Relaxed surfaces of Tl2MgAl10NiF36 (P-1)

Miller indices refer to the conventional cell with roughly a = 7.0 Å, b = 10.0 Å, c = 14.3 Å, alpha = 44.5°, beta = 90.1°, gamma = 69.4°. A slab's termination, or an adsorbate's site, needn't be the most stable one. Unless it was free, the lattice is the bulk crystal's, which may come from another functional.

A (001) slab (20 Al, 72 F, 2 Mg, 2 Ni and 4 Tl atoms, net moment 4 μB), relaxed in r2SCAN with the first 57 atoms held:
100
Lattice="7.0524 0 0 3.5086 9.371 0 0 0 32.9436" pbc="T T F"
F 7.513 9.14 11.418
F 10.065 9.177 11.478
F 6.502 4.206 11.842
F 3.943 4.068 11.891
F 5.28 1.923 12.024
F 7.239 6.673 12
F 3.243 6.682 12.15
F 5.243 8.244 12.444
Al 5.243 3.497 12.927
Al 3.496 8.228 12.941
Al 7.006 8.229 12.901
F 8.772 8.128 13.465
F 3.293 0.325 13.791
Tl 1.865 4.69 13.784
F 0.199 0.359 13.898
F 5.26 5.113 13.858
F 6.536 2.861 14.031
F 3.997 2.967 14.044
F 6.567 7.213 14.409
F 3.966 7.262 14.469
F 1.635 2.12 15.05
Mg 3.51 1.568 15.255
Al 7.037 1.568 15.255
Al 5.265 6.254 15.255
F 5.386 1.016 15.459
F 6.563 5.246 16.04
F 3.963 5.295 16.101
F 3.024 0.17 16.465
F 0.485 0.276 16.478
F 6.822 2.777 16.612
F 3.728 2.811 16.718
F 5.269 7.395 16.651
Tl 8.665 7.818 16.725
F 1.757 4.38 17.044
Al 3.524 4.279 17.609
Al 7.033 4.279 17.568
Al 5.287 9.01 17.582
F 5.286 4.264 18.065
F 7.286 5.825 18.359
F 1.741 1.213 18.485
F 3.29 5.835 18.509
F 6.586 8.44 18.619
F 4.028 8.301 18.667
F 7.517 3.331 19.031
F 3.017 3.368 19.092
F 8.907 7.598 19.629
Al 1.739 2.352 19.887
Al 3.494 7.038 19.887
Ni 7.02 7.038 19.887
F 5.132 6.478 20.146
F 7.514 1.337 20.683
F 3.014 1.374 20.743
F 2.96 5.775 21.107
F 7.453 5.636 21.156
F 1.738 3.492 21.289
F 3.697 8.241 21.265
F 6.754 8.251 21.416
F 7.461 2.985 6.868
F 3.172 1.678 7.126
Tl 5.121 6.572 7.113
F 7.592 7.357 7.144
F 10.033 8.063 7.157
F 5.258 2.754 8.058
Al 8.823 7.604 8.286
Al 3.453 2.597 8.467
Al 7.025 2.796 8.451
F 3.505 4.281 8.883
F 1.687 2.543 8.999
F 6.876 4.355 9.231
F 3.03 6.805 9.22
F 8.696 9.108 9.186
F 7.656 6.777 9.498
F 6.582 1.699 9.802
F 3.934 1.758 9.933
F 5.376 6.004 10.34
Ni 3.483 5.458 10.56
Al 7.043 5.516 10.622
Al 5.272 0.778 10.658
F 8.674 4.899 10.922
F 5.24 0.509 21.659
Al 6.994 0.419 22.144
Al 3.496 0.422 22.175
Al 8.752 5.085 22.163
F 1.712 0.353 22.719
F 8.859 6.699 23.018
F 6.773 1.897 23.095
F 3.64 1.987 23.095
F 7.494 4.654 23.348
F 2.973 4.439 23.378
F 10.01 8.863 23.629
Tl 5.216 6.76 23.747
F 7.552 8.975 23.725
Mg 6.937 3.223 24.37
Al 8.728 7.756 24.394
Al 3.446 3.047 24.469
F 5.098 3.826 24.512
F 1.716 2.964 24.933
F 7.393 7.024 25.184
F 2.896 7.263 25.455
F 3.924 2.082 25.754

A (001) slab (20 Al, 72 F, 2 Mg, 2 Ni and 4 Tl atoms, net moment 5.6 μB), relaxed in r2SCAN with the first 56 atoms held:
100
Lattice="7.0524 0 0 3.5086 9.371 0 0 0 32.5658" pbc="T T F"
F 7.513 9.14 11.418
F 10.065 9.177 11.478
F 6.502 4.206 11.842
F 3.943 4.068 11.891
F 5.28 1.923 12.024
F 7.239 6.673 12
F 3.243 6.682 12.15
F 5.243 8.244 12.444
Al 5.243 3.497 12.927
Al 3.496 8.228 12.941
Al 7.006 8.229 12.901
F 8.772 8.128 13.465
F 3.293 0.325 13.791
Tl 1.865 4.69 13.784
F 0.199 0.359 13.898
F 5.26 5.113 13.858
F 6.536 2.861 14.031
F 3.997 2.967 14.044
F 6.567 7.213 14.409
F 3.966 7.262 14.469
F 1.635 2.12 15.05
Mg 3.51 1.568 15.255
Al 7.037 1.568 15.255
Al 5.265 6.254 15.255
F 5.386 1.016 15.459
F 6.563 5.246 16.04
F 3.963 5.295 16.101
F 3.024 0.17 16.465
F 0.485 0.276 16.478
F 6.822 2.777 16.612
F 3.728 2.811 16.718
F 5.269 7.395 16.651
Tl 8.665 7.818 16.725
F 1.757 4.38 17.044
Al 3.524 4.279 17.609
Al 7.033 4.279 17.568
Al 5.287 9.01 17.582
F 5.286 4.264 18.065
F 7.286 5.825 18.359
F 1.741 1.213 18.485
F 3.29 5.835 18.509
F 6.586 8.44 18.619
F 4.028 8.301 18.667
F 7.517 3.331 19.031
F 3.017 3.368 19.092
F 8.907 7.598 19.629
Al 1.739 2.352 19.887
Al 3.494 7.038 19.887
Ni 7.02 7.038 19.887
F 5.132 6.478 20.146
F 7.514 1.337 20.683
F 3.014 1.374 20.743
F 2.96 5.775 21.107
F 7.453 5.636 21.156
F 1.738 3.492 21.289
F 3.697 8.241 21.265
F 10.026 8.181 7.123
F 3.184 1.713 7.186
F 7.423 1.746 7.185
F 7.432 8.081 7.259
Tl 5.209 8.917 7.44
F 8.792 5.852 7.481
F 5.322 2.815 7.99
Al 8.809 7.404 8.19
Al 3.551 2.728 8.475
Al 7.051 2.722 8.511
F 1.762 2.768 8.957
F 3.689 4.354 8.979
F 6.868 4.32 9.208
F 8.769 9.085 9.199
F 3.076 7.015 9.39
F 7.579 6.831 9.503
F 6.628 1.731 9.894
F 3.971 1.775 9.887
F 5.372 6.013 10.417
Ni 3.487 5.533 10.535
Al 5.28 0.738 10.619
Al 7.042 5.532 10.567
F 8.679 4.935 10.907
F 6.802 8.221 21.514
F 5.224 0.521 21.668
Al 6.984 0.405 22.137
Al 8.759 5.083 22.147
Al 3.488 0.453 22.186
F 1.713 0.36 22.713
F 6.758 1.866 23.092
F 8.911 6.658 23.08
F 3.637 2.013 23.153
F 7.534 4.583 23.341
Tl 5.318 6.605 23.251
F 3.008 4.457 23.365
F 10.007 8.798 23.589
F 7.541 9.074 23.782
Mg 6.993 3.152 24.376
Al 8.626 7.793 24.396
Al 3.421 3.138 24.485
F 5.155 3.607 24.648
F 1.73 2.785 24.942
F 7.232 6.921 24.932
F 9.559 7.703 25.768

A (010) slab (20 Al, 72 F, 2 Mg, 2 Ni and 4 Tl atoms, net moment 4 μB), relaxed in r2SCAN with the first 39 atoms held:
100
Lattice="7.0524 0 0 0.0334 14.3356 0 0 0 26.5191" pbc="T T F"
F 5.318 3.311 11.091
F 6.819 12.439 11.111
F 3.76 5.29 11.18
F 6.853 5.385 11.24
F 3.762 12.544 11.219
Al 3.555 3.595 11.449
Al 3.525 0.017 11.494
Ni 7.051 0.017 11.494
Al 0.013 3.621 11.48
Mg 3.542 7.185 11.494
Al 7.068 7.185 11.494
Al 7.071 10.749 11.507
Al 3.528 10.775 11.538
F 0.231 8.984 11.747
F 3.322 1.826 11.768
F 3.324 9.079 11.807
F 0.265 1.93 11.876
F 1.789 3.883 11.945
F 1.766 11.058 11.896
F 1.666 6.896 12.006
F 1.92 14.092 12.053
F 6.588 10.971 13.236
F 4.093 14.177 13.241
F 3.994 3.794 13.256
F 6.595 3.871 13.271
F 4.028 6.9 13.321
F 6.568 6.99 13.263
F 4.036 11.038 13.259
F 6.651 14.103 13.367
F 5.301 1.836 14.193
F 5.311 9.002 14.188
Tl 1.644 1.466 14.411
Al 5.318 0.001 14.527
Al 5.296 3.609 14.522
Al 5.274 7.217 14.516
Al 5.313 10.777 14.522
Tl 1.896 5.753 14.633
F 5.292 5.383 14.85
F 5.315 12.552 14.855
Tl 1.808 12.052 5.4
F 1.85 14.027 6.94
F 1.819 3.875 6.962
F 1.498 6.875 6.957
F 0.515 10.996 7.275
F 3.068 10.995 7.293
F 1.801 8.967 8.249
F 1.776 1.79 8.302
Tl 5.26 9.43 8.375
Al 1.778 10.772 8.496
Al 1.7 0.007 8.61
Al 1.789 3.582 8.586
Al 1.796 7.149 8.561
F 1.765 12.548 8.923
F 1.812 5.365 8.993
F 0.271 0.217 9.504
F 3.233 7.378 9.49
F 3.017 0.196 9.742
F 3.134 3.335 9.7
F 0.439 3.409 9.721
F 0.491 7.381 9.719
F 0.479 10.458 9.752
F 3.09 10.553 9.769
F 5.167 0.326 11.007
F 5.42 7.483 10.997
F 5.294 10.457 11.045
F 6.625 3.347 15.722
F 3.979 7.522 15.696
F 4.012 10.486 15.737
F 6.64 10.632 15.742
F 4.026 0.169 15.781
F 6.549 0.278 15.782
F 4.027 3.4 15.767
F 6.51 7.374 15.852
F 1.821 0.157 16.85
F 1.663 7.417 16.903
F 1.733 3.477 16.95
F 3.431 5.367 17.142
F 1.776 10.653 17.198
Al 7.058 3.598 17.421
F 0.156 5.346 17.403
Al 3.57 10.763 17.395
Al 7.04 10.776 17.431
F 3.438 12.479 17.397
Al 3.466 0.06 17.637
Al 3.526 3.643 17.619
Ni 3.515 7.257 17.579
Mg 0.03 0.069 17.651
F 3.628 1.856 17.657
Al 0.051 7.213 17.707
F 5.366 3.77 17.933
F 6.99 9.113 17.876
F 5.3 10.927 17.919
F 0.217 12.417 17.886
F 0.074 2.001 18.082
F 5.384 7.106 18.132
F 3.527 9.205 18.125
F 5.222 14.211 18.074
F 2.736 14.201 19.137
F 2.982 3.868 19.18
F 0.761 7.077 19.222

A (011) slab (20 Al, 72 F, 2 Mg, 2 Ni and 4 Tl atoms, net moment 4 μB), relaxed in r2SCAN with the first 57 atoms held:
100
Lattice="7.0524 0 0 -3.5104 9.3969 0 0 0 33.0054" pbc="T T F"
F 6.5 1.36 11.478
Tl -1.648 8.761 11.631
F 0.451 6.377 11.841
F 3.051 6.445 11.802
F -0.222 3.912 11.971
F 3.774 4.062 11.987
F 1.748 8.618 12.036
F 1.62 2.191 12.332
Al -0.018 2.352 12.927
Ni 3.508 2.352 12.927
Al 1.752 7.051 12.927
F 5.395 2.514 13.523
F 1.757 5.483 13.819
F 3.242 0.643 13.868
F 0.185 0.793 13.883
F 3.054 7.725 14.014
F 0.454 7.657 14.052
Tl -1.9 5.34 14.224
F 0.515 3.345 14.377
F 3.074 3.369 14.521
F -1.792 8.502 15.074
Al 1.774 4.296 15.257
Al -0.016 9.002 15.26
Al 3.493 9.042 15.268
F 5.241 0.093 15.358
F 3.021 5.309 15.966
F 0.481 5.278 16.069
F 3.011 0.89 16.44
F 0.458 0.956 16.414
F 0.195 7.809 16.582
F 3.289 7.919 16.566
F 1.738 3.143 16.658
F -1.67 6.159 16.969
Al 1.736 1.57 17.547
Al -0.019 6.269 17.547
Mg 3.507 6.269 17.547
F 1.631 6.378 18.126
F -1.776 9.395 18.436
F 3.725 4.619 18.529
F -0.234 4.729 18.513
F 3.013 2.185 18.681
F 0.461 2.251 18.655
F -0.52 7.26 19.026
F 3.993 7.229 19.128
F 5.283 3.048 19.736
Al -0.023 3.536 19.834
Al 3.52 3.496 19.827
Al -1.813 8.242 19.838
F 1.753 4.036 20.021
F -3.113 9.169 20.573
F -0.554 9.193 20.718
Tl 1.861 7.197 20.871
F -0.493 4.881 21.042
F 3.959 4.813 21.08
F 3.287 2.348 21.211
F 0.23 2.498 21.226
F -1.796 7.054 21.275
F -2.961 7.997 6.791
F 5.215 2.582 6.942
F -1.652 5.045 7.828
F 1.763 7.762 7.753
Al 3.459 7.775 8.31
Al 5.306 3.421 8.362
Mg -0.064 7.672 8.351
F -1.877 7.948 8.95
F 5.28 1.705 9.255
F 0.316 6.151 9.327
F 3.265 6.285 9.255
F 3.91 3.795 9.428
F -0.362 3.693 9.482
F 3.019 8.911 9.665
F 0.469 8.879 9.754
Al 5.228 0.481 10.534
F 1.789 4.602 10.558
Al 0.038 5.033 10.61
Al 3.517 5.096 10.6
F -1.746 5.57 10.741
F 3.908 1.299 11.352
F 5.131 0.592 21.624
Al -1.785 5.442 22.087
Ni -0.037 0.857 22.234
Al 3.482 0.856 22.193
F 1.845 0.884 22.78
F 5.274 3.896 22.97
F -0.505 6.042 23.236
F 3.976 5.984 23.263
F 3.236 8.596 23.327
F 0.21 8.677 23.272
F 4.071 1.789 23.611
F -0.562 1.706 23.997
F 1.723 6.813 24.023
Al -0.035 7.321 24.329
Al 3.513 7.27 24.35
Al 5.315 2.915 24.426
F -1.79 7.733 24.546
F -0.532 3.867 25.243
F 4.071 3.329 25.518
F 3.32 6.851 25.954
F 0.208 7.073 25.961
Tl 1.73 4.591 26.318

A (012) slab (20 Al, 72 F, 2 Mg, 2 Ni and 4 Tl atoms, net moment 3.5 μB), relaxed in r2SCAN with the first 50 atoms held:
100
Lattice="7.0524 0 0 -0.0018 12.113 0 0 0 30.4668" pbc="T T F"
F 5.243 0.373 11.936
F 1.755 6.479 11.944
F 0.46 1.736 11.961
F 3.012 1.713 12.028
F 3.961 7.79 12.036
F 6.561 7.805 11.959
Al 7.006 0.014 12.219
Al 1.738 2.998 12.225
Al 3.522 5.982 12.231
Al 7.032 6.013 12.205
Al 5.263 9.055 12.225
Al 3.494 12.096 12.245
F 0.463 4.283 12.422
F 6.565 10.319 12.413
F 3.015 4.261 12.489
F 5.285 5.623 12.513
F 3.964 10.305 12.49
F 1.718 11.63 12.506
F 6.801 0.278 13.915
F 0.232 6.404 13.897
F 3.708 0.219 14.01
F 1.736 2.66 13.999
F 3.289 6.296 14.001
F 5.267 8.721 13.997
Tl 1.611 8.937 14.368
F 5.131 5.458 15.547
F 6.531 10.246 15.518
F 1.841 11.561 15.518
F 0.399 4.143 15.554
F 2.958 4.269 15.628
F 3.992 10.304 15.608
Al 1.699 2.983 15.785
Al 3.492 6.016 15.809
Ni 7.018 6.016 15.809
Al 5.285 9.05 15.833
Al 3.491 12.073 15.809
Mg 7.017 12.073 15.809
F 2.992 1.728 16.009
F 4.026 7.763 15.989
F 5.143 0.472 16.099
F 0.453 1.787 16.099
F 1.853 6.575 16.07
F 6.585 7.89 16.064
Tl 5.373 3.095 17.249
F 1.717 3.312 17.62
F 3.695 5.737 17.616
F 5.248 9.373 17.618
F 3.276 11.814 17.608
F 6.752 5.628 17.721
F 0.183 11.754 17.702
Tl 5.294 3.889 9.9
Tl 1.712 10.036 9.873
F 1.79 3.308 10.527
F 3.775 5.682 10.54
F 6.776 5.717 10.507
F 5.207 9.37 10.527
F 0.211 11.801 10.515
F 3.237 11.766 10.546
F 5.267 0.372 19.199
F 3.012 1.703 19.185
F 1.702 6.423 19.204
F 3.963 7.748 19.183
F 0.45 1.703 19.304
Al 1.747 2.979 19.337
F 6.511 7.744 19.286
Al 5.226 9.04 19.324
Al 3.479 6.015 19.362
Al 7.001 5.994 19.367
Al 3.477 12.04 19.387
Al 7.024 12.012 19.364
F 3.032 4.251 19.575
F 3.946 10.29 19.588
F 0.466 4.241 19.698
F 5.245 5.569 19.719
F 6.498 10.283 19.699
F 1.714 11.627 19.705
F 3.668 0.187 21.148
F 3.297 6.242 21.146
F 6.835 0.151 21.217
F 1.85 2.739 21.185
F 0.136 6.225 21.223
F 5.131 8.723 21.178
Al 6.928 0.003 22.919
Al 1.724 2.963 22.874
Al -0.001 6.067 22.916
Al 5.206 9.019 22.86
F 6.448 10.301 22.941
F 0.475 4.277 23.024
Mg 3.48 6.047 22.992
F 0.385 1.788 23.123
F 2.914 4.219 23.198
F 6.542 7.812 23.213
F 4.001 10.2 23.236
Ni 3.434 12.099 23.166
F 5.435 5.578 23.308
F 4.108 7.8 23.504
F 1.421 11.636 23.466
F 2.812 1.83 23.601
F 1.56 6.448 23.564
F 5.443 0.373 23.677
